Relaxed crystal structures

YAg8Al4 (I4/mmm), relaxed in r2SCAN:
{"group": "I4/mmm", "cell": {"a": 9.229, "c": 5.357}, "sites": [["Y", "2a", 0, 0, 0], ["Ag", "8i", 0.3432, 0, 0], ["Ag", "8j", 0.2828, 0.5, 0], ["Al", "8f", 0.25, 0.25, 0.25]]}

Ag2AlTe3 (Cc), relaxed in r2SCAN:
{"group": "Cc", "cell": {"a": 7.694, "b": 13.46, "c": 7.556, "beta": 108.79}, "sites": [["Ag", "4a", 0.375, 0.2463, 0.622], ["Ag", "4a", 0.382, 0.4153, 0.1216], ["Al", "4a", 0.3664, 0.0813, 0.112], ["Te", "4a", 0.9961, 0.4233, -0.0156], ["Te", "4a", 0.0085, 0.0851, 0.0039], ["Te", "4a", 0.4964, 0.2418, 0.0052]]}

Zr3Ag2Al (P4/mmm), relaxed in r2SCAN:
{"group": "P4/mmm", "cell": {"a": 3.044, "c": 12.603}, "sites": [["Al", "1a", 0, 0, 0], ["Zr", "2h", 0.5, 0.5, 0.1608], ["Ag", "2g", 0, 0, 0.3317], ["Zr", "1d", 0.5, 0.5, 0.5]]}

LiZr2Ag2Al (P4/mmm), relaxed in r2SCAN:
{"group": "P4/mmm", "cell": {"a": 3.083, "c": 11.38}, "sites": [["Al", "1a", 0, 0, 0], ["Zr", "2h", 0.5, 0.5, 0.1752], ["Ag", "2g", 0, 0, 0.3602], ["Li", "1d", 0.5, 0.5, 0.5]]}

Zr2Ag2Al (P4mm), relaxed in r2SCAN:
{"group": "P4mm", "cell": {"a": 3.083, "c": 20.215}, "sites": [["Zr", "1a", 0, 0, 0], ["Al", "1b", 0.5, 0.5, 0.0971], ["Zr", "1a", 0, 0, 0.1988], ["Al", "1b", 0.5, 0.5, 0.2993], ["Zr", "1a", 0, 0, 0.4028], ["Zr", "1b", 0.5, 0.5, 0.5174], ["Ag", "1a", 0, 0, 0.6224], ["Ag", "1b", 0.5, 0.5, 0.714], ["Ag", "1a", 0, 0, 0.8049], ["Ag", "1b", 0.5, 0.5, 0.8962]]}

Zr2Ag2Al (P4/mbm), relaxed in r2SCAN:
{"group": "P4/mbm", "cell": {"a": 6.827, "c": 4.251}, "sites": [["Al", "2a", 0, 0, 0], ["Ag", "4g", 0.3608, 0.8608, 0], ["Zr", "4h", 0.1678, 0.6678, 0.5]]}

Zr2Ag2Al (P-3m1), relaxed in r2SCAN:
{"group": "P-3m1", "cell": {"a": 3.037, "c": 12.217}, "sites": [["Al", "1a", 0, 0, 0], ["Zr", "2d", "1/3", "2/3", 0.203], ["Ag", "2d", "1/3", "2/3", 0.5953]]}
